Relaxed structures: Fm-3m ZrC(100) on P63/mmc Ti2AlC(0001)

11 cells of ZrC(100) on 16 of Ti2AlC(0001), with [012] along [7-5-20]; the film is strained by +4.6% and +1.3% in the plane and −1.1% along its normal. The learned potential PET-MAD placed the film on the substrate, for up to three pairs of terminations. DFT then relaxed up to 6 Å on each side of the interface, with the rest of the substrate held and the rest of the film rigid, and the same atoms of each slab alone.

The interface (32 Al, 87 C, 64 Ti and 55 Zr atoms), relaxed in r2SCAN+rVV10:
238
Lattice="-3.052 10.5724 0 -12.208 0 0 0 0 36" pbc="T T F"
Al -12.202 1.76 6.547
Al -9.15 1.76 6.547
Al -6.098 1.76 6.547
Al -3.046 1.76 6.547
Al -10.676 4.403 6.547
Al -7.624 4.403 6.547
Al -4.572 4.403 6.547
Al -1.52 4.403 6.547
Al -12.202 7.046 6.547
Al -9.15 7.046 6.547
Al -6.098 7.046 6.547
Al -3.046 7.046 6.547
Al -13.728 9.689 6.547
Al -10.676 9.689 6.547
Al -7.624 9.689 6.547
Al -4.572 9.689 6.547
Ti -10.681 0.881 8.78
Ti -7.629 0.881 8.78
Ti -4.577 0.881 8.78
Ti -1.525 0.881 8.78
Ti -12.207 3.524 8.78
Ti -9.155 3.524 8.78
Ti -6.103 3.524 8.78
Ti -3.051 3.524 8.78
Ti -13.733 6.167 8.78
Ti -10.681 6.167 8.78
Ti -7.629 6.167 8.78
Ti -4.577 6.167 8.78
Ti -12.207 8.81 8.78
Ti -9.155 8.81 8.78
Ti -6.103 8.81 8.78
Ti -3.051 8.81 8.78
C -9.155 -0.001 9.944
C -6.103 -0.001 9.944
C -3.051 -0.001 9.944
C 0.001 -0.001 9.944
C -10.681 2.642 9.944
C -7.629 2.642 9.944
C -4.577 2.642 9.944
C -1.525 2.642 9.944
C -12.207 5.286 9.944
C -9.155 5.286 9.944
C -6.103 5.286 9.944
C -3.051 5.286 9.944
C -13.733 7.929 9.944
C -10.681 7.929 9.944
C -7.629 7.929 9.944
C -4.577 7.929 9.944
Ti -12.207 1.762 11.09
Ti -9.155 1.762 11.09
Ti -6.103 1.762 11.09
Ti -3.051 1.762 11.09
Ti -10.681 4.405 11.09
Ti -7.629 4.405 11.09
Ti -4.577 4.405 11.09
Ti -1.525 4.405 11.09
Ti -12.207 7.048 11.09
Ti -9.155 7.048 11.09
Ti -6.103 7.048 11.09
Ti -3.051 7.048 11.09
Ti -13.733 9.691 11.09
Ti -10.681 9.691 11.09
Ti -7.629 9.691 11.09
Ti -4.577 9.691 11.09
Al -10.682 0.881 13.339
Al -7.63 0.881 13.339
Al -4.578 0.881 13.339
Al -1.526 0.881 13.339
Al -12.208 3.524 13.339
Al -9.156 3.524 13.339
Al -6.104 3.524 13.339
Al -3.052 3.524 13.339
Al -13.734 6.167 13.339
Al -10.682 6.167 13.339
Al -7.63 6.167 13.339
Al -4.578 6.167 13.339
Al -12.208 8.81 13.339
Al -9.156 8.81 13.339
Al -6.104 8.81 13.339
Al -3.052 8.81 13.339
Ti -12.184 1.774 15.524
Ti -1.536 4.43 15.533
Ti -12.209 7.028 15.548
Ti -3.07 7.084 15.547
Ti -13.713 9.696 15.533
Ti -9.131 1.753 15.579
Ti -3.089 1.777 15.636
Ti -10.675 4.395 15.576
Ti -10.661 9.679 15.6
Ti -4.601 9.728 15.581
Ti -6.077 1.758 15.677
Ti -7.632 4.398 15.695
Ti -4.619 4.393 15.677
Ti -9.152 7.03 15.656
Ti -6.129 7.035 15.679
Ti -7.619 9.685 15.669
C -12.187 0.044 16.65
C -1.506 2.682 16.626
C -10.694 2.601 16.683
C -12.257 5.274 16.673
C -3.053 5.327 16.655
C -13.762 7.953 16.658
C -4.563 7.974 16.72
C -12.196 10.517 16.707
C -3.019 0.032 16.805
C -7.642 2.631 16.792
C -9.185 5.254 16.797
C -10.688 7.879 16.751
C -9.157 10.569 16.811
C -4.538 2.665 16.913
C -6.1 5.296 16.918
C -7.636 7.932 16.864
Ti -1.412 1.053 17.831
Ti -12.237 8.624 17.837
Ti -3.053 8.98 17.827
Ti -10.615 0.789 17.867
Ti -7.729 0.882 17.892
Ti -9.319 3.413 17.92
Ti -12.193 3.514 17.861
Ti -2.862 3.661 17.892
Ti -10.837 6.001 17.899
Ti -4.427 6.229 17.892
Ti -13.784 6.26 17.865
Ti -6.002 8.802 17.935
Ti -4.521 0.823 18.014
Ti -6.123 3.49 18.049
Ti -7.721 6.18 18.025
Ti -9.247 8.846 17.951
C -8.984 1.556 19.645
C -10.783 4.37 19.556
C -12.581 7.208 19.604
C -1.372 2.559 19.698
C -3.203 5.41 19.728
C -14.681 10.199 19.917
C -5.207 8.269 20.096
C -9.94 9.269 20.12
C -4.158 0.623 20.247
Zr -11.247 2.064 20.292
C -6.073 3.496 20.265
Zr -13.112 4.904 20.273
C -7.972 6.354 20.261
Zr -2.878 7.77 20.321
Zr -12.309 9.822 20.32
Zr -1.815 0.043 20.361
Zr -6.416 1.084 20.399
Zr -3.782 2.939 20.376
Zr -8.346 4.04 20.387
Zr -5.694 5.875 20.397
Zr -10.265 6.958 20.37
Zr -7.58 8.775 20.409
C -1.748 0.102 22.531
C -11.198 2.07 22.513
C -3.678 3.014 22.547
C -13.12 4.921 22.511
C -10.378 6.869 22.537
C -2.84 7.768 22.513
C -12.317 9.776 22.512
Zr -4.113 0.592 22.606
C -6.492 1.092 22.572
Zr -8.842 1.586 22.647
Zr -1.349 2.532 22.621
Zr -6.059 3.487 22.608
C -8.435 3.964 22.557
Zr -10.78 4.448 22.647
Zr -3.273 5.399 22.623
C -5.627 5.894 22.565
Zr -7.992 6.383 22.612
Zr -12.714 7.326 22.628
Zr -5.222 8.275 22.6
C -7.582 8.778 22.579
Zr -9.951 9.277 22.602
Zr -14.661 10.215 22.574
Zr -1.758 0.125 24.891
C -4.116 0.606 24.891
Zr -6.474 1.086 24.891
C -8.833 1.567 24.891
Zr -11.191 2.047 24.891
C -1.342 2.528 24.891
Zr -3.7 3.008 24.891
C -6.058 3.489 24.891
Zr -8.417 3.97 24.891
C -10.775 4.45 24.891
Zr -13.133 4.931 24.891
C -3.284 5.411 24.891
Zr -5.642 5.892 24.891
C -8.001 6.372 24.891
Zr -10.359 6.853 24.891
C -12.717 7.334 24.891
Zr -2.868 7.814 24.891
C -5.226 8.295 24.891
Zr -7.584 8.775 24.891
C -9.943 9.256 24.891
Zr -12.301 9.736 24.891
C -14.659 10.217 24.891
C -1.76 0.122 27.222
Zr -4.117 0.607 27.189
C -6.477 1.083 27.222
Zr -8.834 1.568 27.189
C -11.194 2.045 27.222
Zr -1.343 2.529 27.189
C -3.702 3.006 27.222
Zr -6.059 3.49 27.189
C -8.419 3.967 27.222
Zr -10.776 4.452 27.189
C -13.136 4.928 27.222
Zr -3.285 5.413 27.189
C -5.645 5.889 27.222
Zr -8.002 6.374 27.189
C -10.361 6.85 27.222
Zr -12.718 7.335 27.189
C -2.87 7.811 27.222
Zr -5.227 8.296 27.189
C -7.587 8.773 27.222
Zr -9.944 9.257 27.189
C -12.303 9.734 27.222
Zr -14.661 10.218 27.189
Zr -1.761 0.124 29.445
Zr -6.478 1.085 29.445
Zr -11.195 2.046 29.445
Zr -3.704 3.007 29.445
Zr -8.42 3.968 29.445
Zr -13.137 4.929 29.445
Zr -5.646 5.891 29.445
Zr -10.363 6.852 29.445
Zr -2.871 7.813 29.445
Zr -7.588 8.774 29.445
Zr -12.305 9.735 29.445
C -4.115 0.602 29.511
C -8.831 1.563 29.511
C -1.34 2.524 29.511
C -6.057 3.486 29.511
C -10.774 4.447 29.511
C -3.282 5.408 29.511
C -7.999 6.369 29.511
C -12.716 7.33 29.511
C -5.225 8.291 29.511
C -9.941 9.252 29.511
C -14.658 10.213 29.511

The strained slab of Fm-3m ZrC(100) alone (55 C and 55 Zr atoms), relaxed in r2SCAN+rVV10:
110
Lattice="-3.052 10.5724 0 -12.208 0 0 0 0 22.4" pbc="T T F"
Zr -1.751 0.127 6.643
C -4.108 0.606 6.584
Zr -6.468 1.088 6.643
C -8.825 1.566 6.584
Zr -11.185 2.049 6.643
C -1.333 2.529 6.584
Zr -3.694 3.01 6.643
C -6.05 3.489 6.584
Zr -8.411 3.972 6.643
C -10.767 4.45 6.584
Zr -13.127 4.932 6.643
C -3.276 5.412 6.584
Zr -5.636 5.894 6.643
C -7.992 6.372 6.584
Zr -10.353 6.855 6.643
C -12.709 7.334 6.583
Zr -2.861 7.816 6.643
C -5.218 8.295 6.584
Zr -7.578 8.777 6.643
C -9.934 9.256 6.584
Zr -12.295 9.739 6.643
C -14.651 10.217 6.584
C -1.751 0.127 8.855
Zr -4.109 0.608 8.889
C -6.468 1.088 8.855
Zr -8.826 1.569 8.889
C -11.184 2.049 8.855
Zr -1.335 2.53 8.889
C -3.693 3.01 8.855
Zr -6.051 3.492 8.889
C -8.41 3.972 8.855
Zr -10.768 4.453 8.889
C -13.127 4.933 8.855
Zr -3.277 5.414 8.889
C -5.635 5.894 8.855
Zr -7.994 6.375 8.889
C -10.352 6.855 8.855
Zr -12.71 7.336 8.889
C -2.861 7.816 8.855
Zr -5.219 8.297 8.889
C -7.578 8.777 8.855
Zr -9.936 9.258 8.889
C -12.294 9.739 8.855
Zr -14.652 10.22 8.889
Zr -1.751 0.128 11.202
C -4.109 0.608 11.202
Zr -6.467 1.089 11.202
C -8.826 1.569 11.202
Zr -11.184 2.05 11.202
C -1.335 2.53 11.202
Zr -3.693 3.011 11.202
C -6.051 3.492 11.202
Zr -8.41 3.972 11.202
C -10.768 4.453 11.202
Zr -13.126 4.933 11.202
C -3.277 5.414 11.202
Zr -5.635 5.895 11.202
C -7.993 6.375 11.202
Zr -10.352 6.856 11.202
C -12.71 7.336 11.202
Zr -2.861 7.817 11.202
C -5.219 8.297 11.202
Zr -7.577 8.778 11.202
C -9.936 9.258 11.202
Zr -12.294 9.739 11.202
C -14.652 10.22 11.202
C -1.753 0.125 13.533
Zr -4.11 0.61 13.5
C -6.47 1.086 13.533
Zr -8.827 1.571 13.5
C -11.187 2.047 13.533
Zr -1.336 2.532 13.5
C -3.695 3.009 13.533
Zr -6.052 3.493 13.5
C -8.412 3.97 13.533
Zr -10.769 4.454 13.5
C -13.129 4.931 13.533
Zr -3.278 5.415 13.5
C -5.637 5.892 13.533
Zr -7.994 6.377 13.5
C -10.354 6.853 13.533
Zr -12.711 7.338 13.5
C -2.863 7.814 13.533
Zr -5.22 8.299 13.5
C -7.58 8.775 13.533
Zr -9.937 9.26 13.5
C -12.296 9.736 13.533
Zr -14.653 10.221 13.5
Zr -1.754 0.126 15.756
C -4.108 0.605 15.822
Zr -6.471 1.087 15.756
C -8.824 1.566 15.822
Zr -11.188 2.049 15.756
C -1.333 2.527 15.822
Zr -3.696 3.01 15.756
C -6.05 3.488 15.822
Zr -8.413 3.971 15.756
C -10.767 4.449 15.822
Zr -13.13 4.932 15.756
C -3.275 5.41 15.822
Zr -5.639 5.893 15.756
C -7.992 6.372 15.822
Zr -10.355 6.854 15.756
C -12.709 7.333 15.822
Zr -2.864 7.816 15.756
C -5.218 8.294 15.822
Zr -7.581 8.777 15.756
C -9.934 9.255 15.822
Zr -12.298 9.738 15.756
C -14.651 10.216 15.822

The interface (32 Al, 87 C, 64 Ti and 55 Zr atoms), relaxed in r2SCAN+rVV10:
238
Lattice="-3.052 10.5724 0 -12.208 0 0 0 0 35.84" pbc="T T F"
Ti -12.207 1.76 6.518
Ti -9.155 1.76 6.518
Ti -6.103 1.76 6.518
Ti -3.051 1.76 6.518
Ti -10.681 4.403 6.518
Ti -7.629 4.403 6.518
Ti -4.577 4.403 6.518
Ti -1.525 4.403 6.518
Ti -12.207 7.046 6.518
Ti -9.155 7.046 6.518
Ti -6.103 7.046 6.518
Ti -3.051 7.046 6.518
Ti -13.733 9.689 6.518
Ti -10.681 9.689 6.518
Ti -7.629 9.689 6.518
Ti -4.577 9.689 6.518
C -10.68 2.64 7.668
C -7.628 2.64 7.668
C -4.576 2.64 7.668
C -1.524 2.64 7.668
C -12.206 5.283 7.668
C -9.154 5.283 7.668
C -6.102 5.283 7.668
C -3.05 5.283 7.668
C -13.732 7.926 7.668
C -10.68 7.926 7.668
C -7.628 7.926 7.668
C -4.576 7.926 7.668
C -15.258 10.569 7.668
C -12.206 10.569 7.668
C -9.154 10.569 7.668
C -6.102 10.569 7.668
Ti -10.679 0.878 8.816
Ti -7.627 0.878 8.816
Ti -4.575 0.878 8.816
Ti -1.523 0.878 8.816
Ti -12.205 3.522 8.816
Ti -9.153 3.522 8.816
Ti -6.101 3.522 8.816
Ti -3.049 3.522 8.816
Ti -13.731 6.165 8.816
Ti -10.679 6.165 8.816
Ti -7.627 6.165 8.816
Ti -4.575 6.165 8.816
Ti -12.205 8.808 8.816
Ti -9.153 8.808 8.816
Ti -6.101 8.808 8.816
Ti -3.049 8.808 8.816
Al -12.208 1.762 11.075
Al -9.156 1.762 11.075
Al -6.104 1.762 11.075
Al -3.052 1.762 11.075
Al -10.682 4.405 11.075
Al -7.63 4.405 11.075
Al -4.578 4.405 11.075
Al -1.526 4.405 11.075
Al -12.208 7.048 11.075
Al -9.156 7.048 11.075
Al -6.104 7.048 11.075
Al -3.052 7.048 11.075
Al -13.734 9.691 11.075
Al -10.682 9.691 11.075
Al -7.63 9.691 11.075
Al -4.578 9.691 11.075
Ti -4.564 0.886 13.289
Ti -6.103 3.52 13.278
Ti -3.027 3.54 13.321
Ti -7.65 6.166 13.271
Ti -4.558 6.187 13.299
Ti -9.205 8.816 13.312
Ti -6.077 8.825 13.289
Ti -7.679 0.868 13.362
Ti -1.491 0.891 13.367
Ti -12.182 3.549 13.417
Ti -9.203 3.51 13.366
Ti -13.712 6.204 13.394
Ti -10.723 6.186 13.386
Ti -12.228 8.841 13.441
Ti -3.029 8.841 13.394
Ti -10.676 0.907 13.457
C -3.027 0.014 14.442
C -7.649 2.638 14.448
C -4.561 2.66 14.415
C -6.099 5.29 14.381
C -7.633 7.922 14.371
C -9.169 10.569 14.432
C -1.517 2.658 14.516
C -9.185 5.307 14.453
C -3.045 5.311 14.469
C -4.57 7.949 14.467
C -12.213 0.027 14.601
C -9.16 0.022 14.616
C -10.674 2.659 14.614
C -12.199 5.31 14.582
C -13.744 7.957 14.6
C -10.716 7.96 14.551
Ti -6.08 1.77 15.518
Ti -7.628 4.426 15.503
Ti -6.112 7.048 15.533
Ti -7.617 9.666 15.495
Ti -3.049 1.785 15.607
Ti -4.576 4.435 15.572
Ti -1.571 4.422 15.637
Ti -9.142 7.092 15.572
Ti -12.254 1.811 15.73
Ti -3.109 7.046 15.653
Ti -10.63 9.727 15.748
Ti -4.606 9.681 15.681
Ti -9.098 1.79 15.804
Ti -10.618 4.432 15.768
Ti -12.226 7.05 15.768
Ti -13.764 9.716 15.756
Al -4.541 0.769 17.476
Al -6.128 3.559 17.45
Al -7.622 6.167 17.484
Al -6.302 8.802 17.716
Al -1.836 6.06 17.833
Al -8.813 8.851 17.795
Al -12.288 4.328 17.901
Al -3.489 3.367 18.041
Al -5.017 6.181 17.986
Al -10.435 6.689 18.028
Al -2.962 8.496 18.034
Al -1.7 0.595 18.056
Al -7.034 1.142 18.066
Al -10.884 2.049 18.087
Al -8.699 3.861 18.076
Al -12.296 9.981 18.088
C -13.124 5.213 19.756
C -7.549 9.022 19.752
C -1.707 0.472 20.098
C -6.503 1.324 20.103
C -11.129 2.287 20.106
C -3.623 3.299 20.085
C -8.438 4.214 20.123
C -5.509 6.17 20.051
C -10.352 7.073 20.058
Zr -12.67 7.609 20.138
C -2.853 8.169 20.08
C -12.257 9.975 20.11
Zr -4.07 0.922 20.21
Zr -1.29 2.788 20.203
Zr -6.029 3.784 20.202
Zr -10.682 4.691 20.237
Zr -7.992 6.687 20.181
Zr -5.132 8.603 20.232
Zr -9.975 9.575 20.229
Zr -14.611 10.505 20.208
Zr -8.807 1.841 20.256
Zr -3.266 5.699 20.262
Zr -1.724 0.405 22.446
C -4.085 0.88 22.39
Zr -6.441 1.37 22.439
C -8.803 1.843 22.44
C -1.296 2.825 22.383
Zr -3.665 3.295 22.445
C -6.019 3.775 22.395
Zr -8.368 4.25 22.444
C -10.757 4.731 22.419
C -3.23 5.693 22.411
Zr -5.628 6.186 22.437
C -7.954 6.668 22.38
Zr -10.329 7.139 22.431
C -12.684 7.591 22.355
Zr -2.806 8.098 22.441
C -5.203 8.593 22.4
C -9.898 9.524 22.411
C -14.615 10.497 22.398
Zr -11.154 2.328 22.458
Zr -13.081 5.211 22.473
Zr -7.556 9.061 22.462
Zr -12.277 10.017 22.455
C -1.722 0.407 24.747
Zr -4.08 0.888 24.747
C -6.438 1.368 24.747
Zr -8.797 1.849 24.747
C -11.155 2.329 24.747
Zr -1.305 2.81 24.747
C -3.664 3.291 24.747
Zr -6.022 3.771 24.747
C -8.38 4.252 24.747
Zr -10.739 4.732 24.747
C -13.097 5.213 24.747
Zr -3.248 5.694 24.747
C -5.606 6.174 24.747
Zr -7.964 6.655 24.747
C -10.323 7.135 24.747
Zr -12.681 7.616 24.747
C -2.831 8.096 24.747
Zr -5.19 8.577 24.747
C -7.548 9.057 24.747
Zr -9.906 9.538 24.747
C -12.265 10.019 24.747
Zr -14.623 10.499 24.747
Zr -1.723 0.409 27.045
Zr -6.439 1.37 27.045
Zr -11.156 2.331 27.045
Zr -3.665 3.292 27.045
Zr -8.382 4.253 27.045
Zr -13.098 5.214 27.045
Zr -5.607 6.176 27.045
Zr -10.324 7.137 27.045
Zr -2.833 8.098 27.045
Zr -7.549 9.059 27.045
Zr -12.266 10.02 27.045
C -4.082 0.885 27.078
C -8.799 1.846 27.078
C -1.308 2.808 27.078
C -6.025 3.769 27.078
C -10.741 4.73 27.078
C -3.25 5.691 27.078
C -7.967 6.652 27.078
C -12.683 7.613 27.078
C -5.192 8.574 27.078
C -9.909 9.535 27.078
C -14.626 10.496 27.078
Zr -4.084 0.886 29.301
Zr -8.8 1.848 29.301
Zr -1.309 2.809 29.301
Zr -6.026 3.77 29.301
Zr -10.742 4.731 29.301
Zr -3.251 5.692 29.301
Zr -7.968 6.653 29.301
Zr -12.685 7.614 29.301
Zr -5.193 8.576 29.301
Zr -9.91 9.537 29.301
Zr -14.627 10.498 29.301
C -1.72 0.404 29.367
C -6.437 1.365 29.367
C -11.154 2.326 29.367
C -3.662 3.287 29.367
C -8.379 4.248 29.367
C -13.096 5.21 29.367
C -5.604 6.171 29.367
C -10.321 7.132 29.367
C -2.83 8.093 29.367
C -7.547 9.054 29.367
C -12.263 10.015 29.367
